Relaxed structures from a DFT study of an adlayer of N(CH3)2 on Ni/Si-terminated NiSi(111)

They can include metastable forms and reference structures, such as a clean host or a free molecule. Learned potentials proposed many of the starting structures, and made any amorphous part.

A slab (C12H36N6Ni42Si48), relaxed in rev-vdW-DF2 with the first 51 atoms held:
144
Lattice="12.2077 0 0 -3.6401 9.4845 0 0 0 25" pbc="T T F"
Si 10.925 0.632 6
Si 5.643 3.794 6
Si 0.36 6.955 6
Ni 10.224 2.833 6.214
Ni 4.942 5.995 6.214
Ni -0.341 9.156 6.214
Si 5.426 0.475 6.349
Si 0.144 3.637 6.349
Si 7.069 6.798 6.349
Si 1.746 1.488 6.425
Si 8.671 4.65 6.425
Si 3.389 7.811 6.425
Ni 3.874 2.291 6.56
Ni -1.409 5.453 6.56
Ni 5.516 8.614 6.56
Si 8.455 1.331 6.774
Si 3.172 4.492 6.774
Si -2.11 7.654 6.774
Ni 6.365 2.25 7.511
Ni 1.083 5.412 7.511
Ni 8.008 8.573 7.511
Ni -0.119 1.743 7.78
Ni 6.806 4.905 7.78
Ni 1.523 8.066 7.78
Si 9.998 2.662 8.517
Si 4.716 5.824 8.517
Si -0.567 8.985 8.517
Ni 2.372 1.702 8.731
Ni 9.297 4.863 8.731
Ni 4.015 8.025 8.731
Si 6.102 0.357 8.942
Si 4.499 2.505 8.866
Si 0.82 3.518 8.942
Si -0.783 5.667 8.866
Si 7.745 6.68 8.942
Si 6.142 8.828 8.866
Ni 8.229 1.16 9.077
Ni 2.947 4.321 9.077
Ni -2.336 7.483 9.077
Si 0.603 0.2 9.291
Si 7.528 3.361 9.291
Si 2.246 6.522 9.291
Ni 10.721 1.119 10.028
Ni 5.438 4.28 10.028
Ni 0.156 7.441 10.028
Ni 4.236 0.612 10.296
Ni -1.046 3.773 10.296
Ni 5.879 6.934 10.296
Si 2.147 1.531 11.033
Si 9.072 4.692 11.033
Si 3.789 7.854 11.033
Ni 6.705 0.568 11.249
Ni 1.432 3.737 11.236
Ni 8.353 6.894 11.251
Si 8.858 1.353 11.44
Si 3.585 4.525 11.438
Si -1.7 7.676 11.441
Si 5.147 2.394 11.46
Ni 7.315 3.15 11.528
Si -0.137 5.553 11.461
Ni 2.031 6.319 11.538
Si 6.785 8.715 11.451
Ni -3.25 9.478 11.54
Si -0.305 2.219 11.733
Si 6.604 5.371 11.752
Si 1.325 8.537 11.754
Ni 9.744 3.109 12.7
Ni 4.451 6.284 12.703
Ni -0.82 9.444 12.68
Ni 3.288 2.67 12.875
Ni -1.996 5.816 12.893
Ni 4.921 8.982 12.887
Si 6.515 0.284 13.624
Ni 5.764 2.548 13.639
Si 1.231 3.45 13.588
Ni 0.466 5.704 13.638
Si 8.157 6.597 13.601
Ni 7.408 8.838 13.621
Si 0.907 0.153 13.84
Si 7.823 3.42 13.807
Si 2.535 6.56 13.83
Ni -0.502 1.885 13.876
Ni 6.367 5.081 13.906
Ni 1.094 8.24 13.906
Si 9.551 1.136 14.212
Si 4.183 1.019 14.279
Si -1.103 4.152 14.306
Si 4.215 4.3 14.279
Si 5.814 7.344 14.299
Si -1.074 7.471 14.304
N 9.225 1.22 15.943
H 2.315 2.479 15.909
H 1.783 4.654 15.94
H 8.962 5.068 15.905
N 3.839 1.045 15.99
N -1.38 4.112 16.03
N 3.869 4.378 16.013
N 5.699 7.226 16.043
N -1.234 7.499 16.067
H 7.256 0.438 16.18
H 1.73 0.845 16.209
H 7.361 2.197 16.194
H 3.64 7.652 16.19
H 0.522 6.355 16.266
H 7.742 6.821 16.25
H -3.088 8.482 16.316
C 2.557 1.546 16.432
H 11.242 0.889 16.457
C 7.893 1.282 16.505
H 0.306 2.935 16.498
H 5.789 3.657 16.501
C 9.558 4.483 16.618
H 1.681 9.16 16.609
C 2.616 4.734 16.65
C 6.822 6.758 16.838
C 4.511 7.46 16.836
C 10.237 0.725 16.87
H 8.976 3.589 16.911
C -0.218 6.865 16.893
C -2.295 8.009 16.911
C 4.699 0.485 17.018
C -0.457 3.544 16.998
C 4.847 3.938 16.993
H 2.602 5.764 17.046
H 6.494 9.136 17.069
H 6.703 5.713 17.168
H 5.368 1.241 17.469
H 2.562 1.733 17.519
H 2.415 4.058 17.5
H 9.709 5.095 17.527
H 4.291 6.592 17.474
H -2.742 7.195 17.511
H 0.309 7.595 17.53
H 4.644 8.326 17.511
H 7.941 1.266 17.608
H 4.47 3.069 17.558
H 0.051 4.322 17.596
H -0.683 6.131 17.57
H -1.909 8.752 17.635
H -0.994 2.896 17.704
H 5.062 4.726 17.738
H 6.952 7.382 17.743
H 4.091 0.06 17.831
H 10.161 1.259 17.833

A slab (C12H36N6Ni42Si48), relaxed in rev-vdW-DF2 with the first 51 atoms held:
144
Lattice="12.2077 0 0 -3.6401 9.4845 0 0 0 25" pbc="T T F"
Si 10.925 0.632 6
Si 5.643 3.794 6
Si 0.36 6.955 6
Ni 10.224 2.833 6.214
Ni 4.942 5.995 6.214
Ni -0.341 9.156 6.214
Si 5.426 0.475 6.349
Si 0.144 3.637 6.349
Si 7.069 6.798 6.349
Si 1.746 1.488 6.425
Si 8.671 4.65 6.425
Si 3.389 7.811 6.425
Ni 3.874 2.291 6.56
Ni -1.409 5.453 6.56
Ni 5.516 8.614 6.56
Si 8.455 1.331 6.774
Si 3.172 4.492 6.774
Si -2.11 7.654 6.774
Ni 6.365 2.25 7.511
Ni 1.083 5.412 7.511
Ni 8.008 8.573 7.511
Ni -0.119 1.743 7.78
Ni 6.806 4.905 7.78
Ni 1.523 8.066 7.78
Si 9.998 2.662 8.517
Si 4.716 5.824 8.517
Si -0.567 8.985 8.517
Ni 2.372 1.702 8.731
Ni 9.297 4.863 8.731
Ni 4.015 8.025 8.731
Si 6.102 0.357 8.942
Si 4.499 2.505 8.866
Si 0.82 3.518 8.942
Si -0.783 5.667 8.866
Si 7.745 6.68 8.942
Si 6.142 8.828 8.866
Ni 8.229 1.16 9.077
Ni 2.947 4.321 9.077
Ni -2.336 7.483 9.077
Si 0.603 0.2 9.291
Si 7.528 3.361 9.291
Si 2.246 6.522 9.291
Ni 10.721 1.119 10.028
Ni 5.438 4.28 10.028
Ni 0.156 7.441 10.028
Ni 4.236 0.612 10.296
Ni -1.046 3.773 10.296
Ni 5.879 6.934 10.296
Si 2.147 1.531 11.033
Si 9.072 4.692 11.033
Si 3.789 7.854 11.033
Ni 6.71 0.574 11.248
Ni 1.428 3.735 11.248
Ni 8.352 6.896 11.248
Si 8.867 1.354 11.449
Si 3.585 4.515 11.449
Si -1.698 7.677 11.449
Si 5.147 2.392 11.453
Ni 7.319 3.148 11.527
Si -0.135 5.553 11.453
Ni 2.037 6.31 11.528
Si 6.79 8.715 11.453
Ni -3.246 9.471 11.528
Si -0.312 2.211 11.748
Si 6.612 5.372 11.748
Si 1.33 8.534 11.748
Ni 9.749 3.117 12.704
Ni 4.466 6.279 12.704
Ni -0.816 9.44 12.704
Ni 3.29 2.647 12.885
Ni -1.993 5.809 12.884
Ni 4.932 8.971 12.885
Si 6.514 0.261 13.604
Ni 5.787 2.512 13.622
Si 1.232 3.422 13.604
Ni 0.504 5.673 13.622
Si 8.156 6.583 13.604
Ni 7.429 8.835 13.622
Si 0.907 0.268 13.803
Si 7.832 3.432 13.802
Si 2.55 6.592 13.803
Ni -0.541 1.922 13.904
Ni 6.383 5.084 13.905
Ni 1.102 8.245 13.905
Si 9.551 1.087 14.235
Si 4.267 4.248 14.236
Si -1.015 7.409 14.235
Si 4.168 1.019 14.333
Si -1.114 4.181 14.332
Si 5.809 7.343 14.333
H 7.136 1.376 15.91
H 1.857 4.566 15.908
H 8.778 7.701 15.908
N 9.215 1.179 15.956
H 1.93 1.719 15.975
N 3.934 4.337 15.959
H 8.856 4.876 15.979
N -1.351 7.498 15.957
H 3.568 8.039 15.978
N 3.903 0.985 16.065
N -1.377 4.146 16.064
N 5.543 7.309 16.065
H 11.232 0.821 16.467
C 7.984 1.655 16.541
H 5.949 3.963 16.465
C 2.707 4.818 16.548
H 0.665 7.136 16.468
C -2.582 7.972 16.543
H 0.411 3.17 16.617
H 7.325 6.326 16.627
H 2.043 9.483 16.625
C 2.725 1.53 16.71
H 7.949 2.754 16.65
C 9.654 4.689 16.712
H 2.689 5.915 16.682
C 4.369 7.86 16.711
H -2.615 9.071 16.661
C 10.277 1.089 16.943
C 4.997 4.241 16.942
C -0.289 7.406 16.943
C 4.973 0.736 17.02
C -0.304 3.901 17.016
C 6.614 7.064 17.019
H 2.952 2.475 17.223
H 9.879 5.635 17.224
H 4.596 8.811 17.212
H 5.519 1.652 17.288
H 0.238 4.82 17.285
H 7.161 7.981 17.285
H 2.342 0.829 17.475
H 7.838 1.221 17.548
H 10.41 2.038 17.477
H 9.274 3.988 17.478
H 2.551 4.365 17.545
H 5.139 5.191 17.474
H 3.991 7.166 17.485
H -2.731 7.53 17.546
H -0.155 8.355 17.478
H 10.032 0.325 17.705
H 4.747 3.481 17.707
H -0.537 6.643 17.706
H 4.555 0.33 17.957
H -0.716 3.49 17.953
H 6.198 6.66 17.959

A slab (C12H36N6Ni42Si48), relaxed in rev-vdW-DF2 with the first 51 atoms held:
144
Lattice="12.2077 0 0 -3.6401 9.4845 0 0 0 25" pbc="T T F"
Si 10.925 0.632 6
Si 5.643 3.794 6
Si 0.36 6.955 6
Ni 10.224 2.833 6.214
Ni 4.942 5.995 6.214
Ni -0.341 9.156 6.214
Si 5.426 0.475 6.349
Si 0.144 3.637 6.349
Si 7.069 6.798 6.349
Si 1.746 1.488 6.425
Si 8.671 4.65 6.425
Si 3.389 7.811 6.425
Ni 3.874 2.291 6.56
Ni -1.409 5.453 6.56
Ni 5.516 8.614 6.56
Si 8.455 1.331 6.774
Si 3.172 4.492 6.774
Si -2.11 7.654 6.774
Ni 6.365 2.25 7.511
Ni 1.083 5.412 7.511
Ni 8.008 8.573 7.511
Ni -0.119 1.743 7.78
Ni 6.806 4.905 7.78
Ni 1.523 8.066 7.78
Si 9.998 2.662 8.517
Si 4.716 5.824 8.517
Si -0.567 8.985 8.517
Ni 2.372 1.702 8.731
Ni 9.297 4.863 8.731
Ni 4.015 8.025 8.731
Si 6.102 0.357 8.942
Si 4.499 2.505 8.866
Si 0.82 3.518 8.942
Si -0.783 5.667 8.866
Si 7.745 6.68 8.942
Si 6.142 8.828 8.866
Ni 8.229 1.16 9.077
Ni 2.947 4.321 9.077
Ni -2.336 7.483 9.077
Si 0.603 0.2 9.291
Si 7.528 3.361 9.291
Si 2.246 6.522 9.291
Ni 10.721 1.119 10.028
Ni 5.438 4.28 10.028
Ni 0.156 7.441 10.028
Ni 4.236 0.612 10.296
Ni -1.046 3.773 10.296
Ni 5.879 6.934 10.296
Si 2.147 1.531 11.033
Si 9.072 4.692 11.033
Si 3.789 7.854 11.033
Ni 1.441 3.737 11.231
Ni 8.362 6.889 11.194
Ni 6.718 0.599 11.269
Si 8.863 1.409 11.397
Si 5.184 2.402 11.38
Si 3.57 4.577 11.394
Si -1.694 7.672 11.446
Si 6.809 8.707 11.447
Si -0.134 5.548 11.477
Ni -3.24 9.45 11.504
Ni 7.327 3.233 11.615
Ni 2.025 6.35 11.584
Si -0.331 2.212 11.798
Si 6.567 5.421 11.829
Si 1.324 8.551 11.762
Ni 9.74 3.214 12.671
Ni 3.323 2.529 12.801
Ni 4.387 6.327 12.792
Ni 4.924 8.93 12.816
Ni -0.817 9.405 12.761
Ni -2.041 5.856 12.902
Si 1.312 3.51 13.541
Si 8.129 6.779 13.521
Si 6.535 0.165 13.627
Ni 5.782 2.415 13.551
Si 0.877 0.361 13.736
Ni 0.437 5.694 13.698
Ni 7.376 8.95 13.652
Si 4.3 4.273 13.813
Si 9.513 1.234 13.872
Ni 1.19 8.078 13.906
Ni -0.519 2.038 14.032
Si 7.859 3.114 14.039
Ni 6.414 5.128 14.061
Si 4.256 0.894 14.317
Si -1.118 4.211 14.275
Si -1.045 7.513 14.262
Si 2.529 6.192 14.38
Si 5.748 7.429 14.398
N 7.533 4.167 15.557
H 9.197 5.481 15.553
H 8.378 0.263 15.903
N -0.901 3.35 15.877
H 2.027 1.567 15.96
N -1.563 7.642 15.959
N 4.062 1.054 16.056
H 5.935 2.886 16.085
H 3.312 3.933 16.095
H 0.98 4.286 16.128
N 2.724 5.957 16.123
N 5.433 7.761 16.106
H -2.971 9.234 16.131
H 9.48 2.314 16.214
H 8.513 7.639 16.182
C 8.527 4.983 16.263
H -0.026 6.322 16.479
H 1.78 7.765 16.513
C -2.795 8.206 16.483
H 6.036 0.508 16.559
C 6.776 3.398 16.566
C 2.799 1.324 16.703
C 10.425 2.547 16.718
C 0.254 3.701 16.703
H 6.082 5.892 16.746
C 5.169 9.074 16.657
C 3.292 4.798 16.777
H 8.022 5.753 16.855
C -0.887 6.816 16.943
C 5.076 0.736 17.039
H 10.934 1.598 16.957
H 9.112 4.38 16.965
H 9.733 0.044 17.061
H 7.425 2.651 17.061
H 0.727 2.784 17.086
H 4.317 4.954 17.145
C 2.357 7.001 17.051
C 5.901 6.889 17.157
H 2.465 0.454 17.297
H 2.899 2.177 17.401
H 6.388 4.069 17.35
H -1.549 6.032 17.36
H 3.234 7.49 17.506
H 4.452 9.003 17.497
H -0.066 4.3 17.576
H 6.832 7.271 17.626
H -2.75 8.229 17.587
H 5.219 1.585 17.737
H 10.217 3.054 17.681
H 2.669 4.522 17.652
H 1.132 9.352 17.655
H -0.525 7.428 17.794
H 1.738 6.598 17.877
H 5.153 6.806 17.968

A slab (C14H42N7Ni42Si48), relaxed in rev-vdW-DF2 with the first 51 atoms held:
153
Lattice="12.2077 0 0 -3.6401 9.4845 0 0 0 25" pbc="T T F"
Si 10.925 0.632 6
Si 5.643 3.794 6
Si 0.36 6.955 6
Ni 10.224 2.833 6.214
Ni 4.942 5.995 6.214
Ni -0.341 9.156 6.214
Si 5.426 0.475 6.349
Si 0.144 3.637 6.349
Si 7.069 6.798 6.349
Si 1.746 1.488 6.425
Si 8.671 4.65 6.425
Si 3.389 7.811 6.425
Ni 3.874 2.291 6.56
Ni -1.409 5.453 6.56
Ni 5.516 8.614 6.56
Si 8.455 1.331 6.774
Si 3.172 4.492 6.774
Si -2.11 7.654 6.774
Ni 6.365 2.25 7.511
Ni 1.083 5.412 7.511
Ni 8.008 8.573 7.511
Ni -0.119 1.743 7.78
Ni 6.806 4.905 7.78
Ni 1.523 8.066 7.78
Si 9.998 2.662 8.517
Si 4.716 5.824 8.517
Si -0.567 8.985 8.517
Ni 2.372 1.702 8.731
Ni 9.297 4.863 8.731
Ni 4.015 8.025 8.731
Si 6.102 0.357 8.942
Si 4.499 2.505 8.866
Si 0.82 3.518 8.942
Si -0.783 5.667 8.866
Si 7.745 6.68 8.942
Si 6.142 8.828 8.866
Ni 8.229 1.16 9.077
Ni 2.947 4.321 9.077
Ni -2.336 7.483 9.077
Si 0.603 0.2 9.291
Si 7.528 3.361 9.291
Si 2.246 6.522 9.291
Ni 10.721 1.119 10.028
Ni 5.438 4.28 10.028
Ni 0.156 7.441 10.028
Ni 4.236 0.612 10.296
Ni -1.046 3.773 10.296
Ni 5.879 6.934 10.296
Si 2.147 1.531 11.033
Si 9.072 4.692 11.033
Si 3.789 7.854 11.033
Ni 6.742 0.588 11.217
Ni 1.433 3.756 11.22
Ni 8.374 6.908 11.207
Si 8.876 1.397 11.439
Si 5.204 2.39 11.433
Si 3.576 4.529 11.447
Si -0.104 5.567 11.381
Si -1.699 7.709 11.445
Si 6.832 8.715 11.415
Ni 0.418 0.014 11.548
Ni 7.345 3.182 11.563
Ni 2.057 6.366 11.59
Si 6.624 5.372 11.745
Si -0.321 2.204 11.751
Si 1.315 8.546 11.769
Ni 9.832 3.152 12.634
Ni -0.742 9.468 12.622
Ni 3.362 2.573 12.84
Ni -1.935 5.735 12.827
Ni 4.382 6.245 12.83
Ni 4.94 8.897 12.816
Si 6.55 0.249 13.51
Si 1.266 3.266 13.52
Ni 0.521 5.514 13.531
Si 8.227 6.594 13.528
Ni 7.383 8.828 13.607
Ni 5.835 2.45 13.674
Si 9.514 1.238 13.909
Ni -0.43 1.726 13.92
Ni 6.6 4.875 13.902
Si -1.174 7.606 13.942
Ni 1.08 8.14 13.944
Si 4.404 4.213 14.04
Si 2.543 6.122 14.25
Si 5.907 7.236 14.212
Si 4.248 0.926 14.314
Si -1.001 4.02 14.338
Si 7.783 2.803 14.722
Si -2.963 9.205 14.767
N 3.357 4.65 15.567
H 8.967 5.187 15.603
N 2.005 7.292 15.579
H 1.44 3.781 15.729
H 3.652 8.565 15.652
H 2.763 2.605 15.874
H 0.534 5.842 15.947
N 5.983 7.438 15.958
N 4.184 0.989 16.071
C 2.453 3.627 16.122
N -1.374 4.318 16.054
H -1.988 6.336 16.111
H 5.247 9.391 16.059
H -0.24 1.815 16.248
H 5.424 2.647 16.169
H 6.93 5.603 16.163
C 9.815 5.317 16.282
C 2.856 8.222 16.316
H 4.663 6.125 16.357
H -0.738 8.867 16.438
H 9.781 1.759 16.511
N 7.987 2.857 16.482
C 1.073 6.621 16.5
N -3.109 9.378 16.549
H 7.929 6.987 16.621
H 2.274 9.094 16.629
C 4.067 5.276 16.699
C 6.908 6.582 16.654
C 5.837 8.689 16.652
C 4.968 1.915 16.838
H 6.815 9.152 16.84
H 0.336 7.321 16.905
C 3.441 0.163 16.977
H 6.378 4.094 17.036
C 0.125 1.176 17.07
H 0.305 3.598 17.145
C 9.003 2.11 17.192
H 2.406 3.738 17.216
H 4.699 4.538 17.206
H 3.301 7.748 17.205
C -0.614 4.153 17.285
H 9.456 5.261 17.323
H 5.774 1.392 17.39
H 3.342 5.63 17.443
H 1.61 6.173 17.353
H -2.317 7.578 17.356
H 2.728 0.785 17.547
C 7.23 3.586 17.477
H 0.971 1.691 17.572
H 4.343 2.431 17.595
H 5.328 8.536 17.626
H 8.554 1.254 17.731
H -0.355 5.134 17.723
H 6.609 6.454 17.714
C -2.808 8.503 17.669
H 0.472 9.181 17.727
H 11.53 1.075 17.827
H 9.471 2.747 17.959
H 7.857 4.34 17.986
H -1.208 3.628 18.052
H 8.475 8.238 18.217
H 6.864 2.901 18.265
H -2.151 9.004 18.403

A slab (C14H42N7Ni42Si48), relaxed in rev-vdW-DF2 with the first 51 atoms held:
153
Lattice="12.2077 0 0 -3.6401 9.4845 0 0 0 25" pbc="T T F"
Si 10.925 0.632 6
Si 5.643 3.794 6
Si 0.36 6.955 6
Ni 10.224 2.833 6.214
Ni 4.942 5.995 6.214
Ni -0.341 9.156 6.214
Si 5.426 0.475 6.349
Si 0.144 3.637 6.349
Si 7.069 6.798 6.349
Si 1.746 1.488 6.425
Si 8.671 4.65 6.425
Si 3.389 7.811 6.425
Ni 3.874 2.291 6.56
Ni -1.409 5.453 6.56
Ni 5.516 8.614 6.56
Si 8.455 1.331 6.774
Si 3.172 4.492 6.774
Si -2.11 7.654 6.774
Ni 6.365 2.25 7.511
Ni 1.083 5.412 7.511
Ni 8.008 8.573 7.511
Ni -0.119 1.743 7.78
Ni 6.806 4.905 7.78
Ni 1.523 8.066 7.78
Si 9.998 2.662 8.517
Si 4.716 5.824 8.517
Si -0.567 8.985 8.517
Ni 2.372 1.702 8.731
Ni 9.297 4.863 8.731
Ni 4.015 8.025 8.731
Si 6.102 0.357 8.942
Si 4.499 2.505 8.866
Si 0.82 3.518 8.942
Si -0.783 5.667 8.866
Si 7.745 6.68 8.942
Si 6.142 8.828 8.866
Ni 8.229 1.16 9.077
Ni 2.947 4.321 9.077
Ni -2.336 7.483 9.077
Si 0.603 0.2 9.291
Si 7.528 3.361 9.291
Si 2.246 6.522 9.291
Ni 10.721 1.119 10.028
Ni 5.438 4.28 10.028
Ni 0.156 7.441 10.028
Ni 4.236 0.612 10.296
Ni -1.046 3.773 10.296
Ni 5.879 6.934 10.296
Si 2.147 1.531 11.033
Si 9.072 4.692 11.033
Si 3.789 7.854 11.033
Ni 6.732 0.571 11.18
Ni 1.446 3.765 11.226
Ni 8.363 6.907 11.217
Si 5.17 2.386 11.432
Si -0.087 5.571 11.35
Si -1.712 7.753 11.381
Si 8.875 1.321 11.482
Ni 7.325 3.139 11.52
Si 3.598 4.559 11.469
Si 6.803 8.706 11.498
Ni 0.403 0.027 11.574
Ni 2.077 6.37 11.593
Si -0.317 2.225 11.725
Si 6.611 5.381 11.743
Si 1.314 8.562 11.796
Ni 9.762 3.121 12.68
Ni 2.76 0.001 12.84
Ni -1.951 5.699 12.779
Ni 3.326 2.567 12.853
Ni 4.383 6.305 12.895
Ni 4.97 8.945 13.002
Si 6.56 0.325 13.479
Si 1.217 3.269 13.504
Ni 0.549 5.521 13.497
Si 8.234 6.636 13.537
Ni 5.827 2.549 13.63
Si 7.866 3.522 13.747
Si -0.91 7.385 13.739
Ni 7.47 8.884 13.671
Ni -0.567 1.89 13.886
Ni 6.39 5.12 13.922
Si 4.32 4.224 14.032
Ni 1.159 8.205 14.003
Si 0.933 0.251 14.254
Si 9.529 1.16 14.26
Si -1.057 4.143 14.339
Si 2.535 6.172 14.263
Si 4.305 1.003 14.422
Si 6.027 7.327 14.477
N 3.27 4.664 15.54
N 2.06 7.312 15.629
H 6.875 1.337 15.75
H 1.364 3.784 15.685
H 9.081 5.813 15.691
H 3.844 8.415 15.732
N 8.964 1.562 15.907
H 2.693 2.621 15.868
N 1.17 0.044 16.002
H 8.651 4.146 16.047
N -1.466 4.547 16.026
H 0.433 6.043 15.966
H -1.843 7.508 16.042
C 2.372 3.644 16.095
N 4.305 1.107 16.195
C 9.383 4.941 16.294
H 4.538 6.174 16.272
N 6.242 7.274 16.254
H 0.447 1.96 16.382
H 5.339 2.921 16.364
H 6.889 5.261 16.358
C 2.981 8.175 16.364
C 7.645 1.619 16.469
H 8.68 7.782 16.535
H -0.238 8.746 16.51
H 10.846 2.166 16.573
C 4.051 5.268 16.626
C 1.156 6.614 16.555
C -2.511 8.204 16.585
H 2.48 9.11 16.616
H 5.611 9.211 16.663
H 7.428 2.649 16.811
C 0.712 1.05 16.934
C 9.861 1.953 16.968
C 4.85 2.175 17
H 4.814 4.576 16.983
C 6.758 6.145 17
C 3.8 0.092 17.086
H 0.297 4.089 17.119
H 2.308 3.763 17.187
H 1.708 5.936 17.22
H 0.615 7.308 17.201
C 6.016 8.347 17.186
C -0.712 4.462 17.27
H 3.324 7.697 17.294
H 7.576 0.968 17.365
H 9.273 5.193 17.358
H -0.173 0.71 17.494
H 9.461 2.843 17.473
H 3.409 5.514 17.482
H 7.717 6.41 17.472
H 4.064 2.656 17.61
H -2.182 8.225 17.64
H 1.482 1.317 17.684
H 5.587 1.777 17.72
H 6.962 8.632 17.688
H 3.019 0.492 17.75
H 9.934 1.175 17.753
H -0.647 5.455 17.751
H 6.079 5.882 17.835
H 0.963 9.217 17.759
H -1.2 3.797 18.002
H 5.317 8.037 17.992

A slab (C14H42N7Ni42Si48), relaxed in rev-vdW-DF2 with the first 51 atoms held:
153
Lattice="12.2077 0 0 -3.6401 9.4845 0 0 0 25" pbc="T T F"
Si 10.925 0.632 6
Si 5.643 3.794 6
Si 0.36 6.955 6
Ni 10.224 2.833 6.214
Ni 4.942 5.995 6.214
Ni -0.341 9.156 6.214
Si 5.426 0.475 6.349
Si 0.144 3.637 6.349
Si 7.069 6.798 6.349
Si 1.746 1.488 6.425
Si 8.671 4.65 6.425
Si 3.389 7.811 6.425
Ni 3.874 2.291 6.56
Ni -1.409 5.453 6.56
Ni 5.516 8.614 6.56
Si 8.455 1.331 6.774
Si 3.172 4.492 6.774
Si -2.11 7.654 6.774
Ni 6.365 2.25 7.511
Ni 1.083 5.412 7.511
Ni 8.008 8.573 7.511
Ni -0.119 1.743 7.78
Ni 6.806 4.905 7.78
Ni 1.523 8.066 7.78
Si 9.998 2.662 8.517
Si 4.716 5.824 8.517
Si -0.567 8.985 8.517
Ni 2.372 1.702 8.731
Ni 9.297 4.863 8.731
Ni 4.015 8.025 8.731
Si 6.102 0.357 8.942
Si 4.499 2.505 8.866
Si 0.82 3.518 8.942
Si -0.783 5.667 8.866
Si 7.745 6.68 8.942
Si 6.142 8.828 8.866
Ni 8.229 1.16 9.077
Ni 2.947 4.321 9.077
Ni -2.336 7.483 9.077
Si 0.603 0.2 9.291
Si 7.528 3.361 9.291
Si 2.246 6.522 9.291
Ni 10.721 1.119 10.028
Ni 5.438 4.28 10.028
Ni 0.156 7.441 10.028
Ni 4.236 0.612 10.296
Ni -1.046 3.773 10.296
Ni 5.879 6.934 10.296
Si 2.147 1.531 11.033
Si 9.072 4.692 11.033
Si 3.789 7.854 11.033
Ni 6.734 0.58 11.216
Ni 1.455 3.76 11.21
Ni 8.377 6.915 11.206
Si 5.207 2.386 11.444
Si -0.075 5.563 11.364
Si -1.694 7.724 11.41
Si 6.819 8.713 11.431
Si 8.868 1.385 11.461
Si 3.598 4.542 11.455
Ni 0.41 0.027 11.561
Ni 7.339 3.188 11.565
Ni 2.079 6.364 11.598
Si -0.325 2.23 11.714
Si 6.632 5.381 11.758
Si 1.292 8.549 11.78
Ni 9.79 3.162 12.628
Ni 3.357 2.567 12.836
Ni -1.918 5.679 12.777
Ni 4.453 6.271 12.836
Ni -0.887 9.48 12.801
Ni 4.958 8.876 12.867
Si 6.558 0.257 13.514
Si 1.241 3.277 13.49
Ni 0.541 5.541 13.523
Si 8.318 6.65 13.537
Ni 7.424 8.86 13.6
Ni 5.836 2.452 13.701
Ni -0.541 1.847 13.848
Si 9.467 1.255 13.935
Ni 6.665 4.879 13.929
Si -1.043 7.424 13.858
Si 4.447 4.231 13.967
Ni 1.124 8.144 13.957
Si 2.581 6.164 14.22
Si 0.888 0.08 14.266
Si -1.027 4.075 14.335
Si 6.059 7.195 14.326
Si 4.251 0.935 14.355
Si 7.765 2.822 14.799
N 3.352 4.714 15.452
H 9.058 5.355 15.641
N 2.053 7.307 15.589
H 1.466 3.82 15.677
H 3.79 8.454 15.669
H 2.814 2.671 15.825
H 0.652 5.79 15.948
N 0.837 0.114 16.049
H 0.29 2.105 16.012
H 5.417 9.412 16.042
N 4.153 0.999 16.114
C 2.486 3.69 16.054
N -1.353 4.323 16.071
N 6.227 7.487 16.076
H 5.335 2.697 16.236
H 4.654 6.206 16.155
H 8.882 7.601 16.252
C 2.928 8.235 16.303
C 9.88 5.351 16.368
H -1.834 6.336 16.354
H -0.542 8.718 16.398
H 9.856 1.824 16.532
C 4.122 5.337 16.534
H 7.072 5.637 16.462
C 1.165 6.58 16.511
H 2.417 9.183 16.509
N 8.011 2.851 16.557
C 5.906 8.722 16.735
C 0.519 1.326 16.753
C 4.905 1.939 16.896
H 4.825 4.61 16.947
H 0.398 7.223 16.946
C -2.944 8.423 16.864
C 3.563 0.024 16.988
C 6.735 6.518 17.015
H 0.375 3.631 17.132
H 2.461 3.826 17.146
H 6.806 9.226 17.118
C 9.07 2.127 17.23
H 6.377 4.019 17.189
C -0.562 4.15 17.285
H 1.732 6.137 17.347
H 3.274 7.803 17.257
H -0.375 1.202 17.392
H 5.733 1.435 17.431
H 1.335 1.684 17.413
H 9.459 5.202 17.377
H 3.463 5.651 17.353
H -2.018 8.086 17.366
H 2.808 0.483 17.649
C 7.253 3.523 17.592
H 7.575 6.91 17.603
H 5.233 8.553 17.6
H 4.27 2.424 17.666
H -0.33 5.133 17.735
H 8.544 8.622 17.674
H 0.692 9.072 17.656
H 8.661 1.246 17.759
H 5.967 6.216 17.756
H 9.519 2.767 18.005
H -1.127 3.595 18.052
H 7.87 4.278 18.114
H 6.925 2.8 18.363
